Relaxed structures: Im-3m Na(100) on Pmmn Cu3Sn(021)

5 cells of Na(100) on 2 of Cu3Sn(021), with [001] along [100]; the film is strained by +4.9% and +2.4% in the plane and −4.4% along its normal. The learned potential PET-MAD placed the film on the substrate, for up to three pairs of terminations. DFT then relaxed up to 6 Å on each side of the interface, with the rest of the substrate held and the rest of the film rigid, and the same atoms of each slab alone.

The interface (Cu60Na30Sn20), relaxed in r2SCAN+rVV10:
110
Lattice="4.282 0 0 0 21.937 0 0 0 35.84" pbc="T T F"
Sn 4.277 4.821 7.02
Sn 4.277 15.79 7.02
Cu 4.276 10.464 7.281
Cu 4.276 21.432 7.281
Cu 4.279 2.135 7.358
Cu 4.279 7.544 7.365
Cu 4.279 13.103 7.358
Cu 4.279 18.512 7.365
Sn 2.136 9 7.584
Sn 2.136 19.968 7.584
Cu 2.138 0.818 7.862
Cu 2.138 3.381 7.915
Cu 2.138 6.271 7.881
Cu 2.138 11.786 7.862
Cu 2.138 14.349 7.915
Cu 2.138 17.239 7.881
Cu 4.28 6.272 9.449
Cu 4.28 17.24 9.449
Cu 4.28 3.497 9.527
Cu 4.279 8.935 9.513
Cu 4.28 14.465 9.527
Cu 4.279 19.903 9.513
Sn 4.279 0.732 9.559
Sn 4.279 11.701 9.559
Cu 2.139 7.656 10.124
Cu 2.139 18.625 10.124
Cu 2.139 2.19 10.243
Sn 2.141 4.888 10.205
Cu 2.139 10.164 10.243
Cu 2.139 13.159 10.243
Sn 2.141 15.857 10.205
Cu 2.139 21.133 10.243
Cu 4.281 2.236 11.768
Cu 0 4.801 11.833
Sn 0 7.549 11.814
Cu 0 10.272 11.81
Cu 4.281 13.204 11.768
Cu 0 15.77 11.833
Sn 0 18.518 11.814
Cu 0 21.241 11.81
Cu 2.141 3.482 12.534
Cu 2.141 9.005 12.533
Cu 2.141 14.438 12.525
Cu 2.141 19.992 12.499
Sn 2.141 0.745 12.559
Sn 2.141 11.698 12.57
Cu 2.141 16.995 12.628
Cu 2.141 6.039 12.661
Cu 0 20.078 14.131
Sn 0 3.43 14.169
Cu 0 6.119 14.16
Cu 0 9.094 14.165
Sn 0 14.389 14.163
Cu 0 17.065 14.154
Cu 0 0.651 14.258
Cu 0 11.609 14.277
Sn 2.141 7.577 14.841
Sn 2.141 18.556 14.753
Cu 2.141 10.351 14.926
Cu 2.141 15.756 14.903
Cu 2.141 21.309 14.877
Cu 2.141 2.018 15.001
Cu 2.141 4.801 14.958
Cu 2.141 13.005 14.987
Cu 0 2.036 16.446
Cu 0 4.89 16.442
Cu 0 18.451 16.363
Cu 0 7.421 16.451
Cu 0.001 13.059 16.454
Cu 0.001 15.879 16.471
Sn 0.001 10.319 16.791
Sn 0 21.189 16.752
Cu 2.142 17.179 17.012
Cu 2.142 0.691 17.081
Cu 2.142 11.785 17.107
Cu 2.141 19.707 17.134
Cu 2.142 6.196 17.161
Cu 2.142 8.803 17.175
Sn 2.142 3.414 17.498
Sn 2.142 14.524 17.484
Na 0.004 17.741 18.999
Na 0.004 8.067 19.109
Na 0.003 1.359 19.182
Na 0.002 4.983 19.252
Na 0.002 13.04 19.281
Na 2.146 10.539 19.919
Na 2.148 20.539 19.948
Na 2.149 15.568 20.731
Na 2.146 2.897 21.203
Na 2.147 6.875 21.445
Na 0.016 18.124 22.718
Na 0.013 0.25 22.819
Na 0.011 9.408 22.863
Na 0.017 13.324 22.878
Na 0.011 4.769 23.247
Na 2.156 2.584 25.084
Na 2.156 6.971 25.084
Na 2.156 11.359 25.084
Na 2.156 15.746 25.084
Na 2.156 20.133 25.084
Na 0.003 0.375 27.074
Na 0.003 4.763 27.074
Na 0.003 9.15 27.074
Na 0.003 13.537 27.074
Na 0.003 17.925 27.074
Na 2.144 2.573 29.071
Na 2.144 6.96 29.071
Na 2.144 11.348 29.071
Na 2.144 15.735 29.071
Na 2.144 20.122 29.071

The strained slab of Im-3m Na(100) alone (Na30), relaxed in r2SCAN+rVV10:
30
Lattice="4.282 0 0 0 21.937 0 0 0 23.04" pbc="T T F"
Na 0.012 0.397 6.419
Na 0.017 4.771 6.418
Na 0.021 9.152 6.417
Na 0.017 13.539 6.422
Na 0.018 17.914 6.416
Na 2.156 2.586 8.471
Na 2.159 6.96 8.47
Na 2.161 11.34 8.467
Na 2.158 15.73 8.472
Na 2.157 20.12 8.456
Na 0.018 0.376 10.468
Na 0.019 4.77 10.481
Na 0.02 9.15 10.476
Na 0.021 13.533 10.473
Na 0.018 17.93 10.471
Na 2.164 2.571 12.514
Na 2.164 6.959 12.514
Na 2.164 11.346 12.514
Na 2.164 15.734 12.514
Na 2.164 20.121 12.514
Na 0.011 0.363 14.503
Na 0.011 4.75 14.503
Na 0.011 9.138 14.503
Na 0.011 13.525 14.503
Na 0.011 17.913 14.503
Na 2.152 2.561 16.501
Na 2.152 6.948 16.501
Na 2.152 11.336 16.501
Na 2.152 15.723 16.501
Na 2.152 20.11 16.501
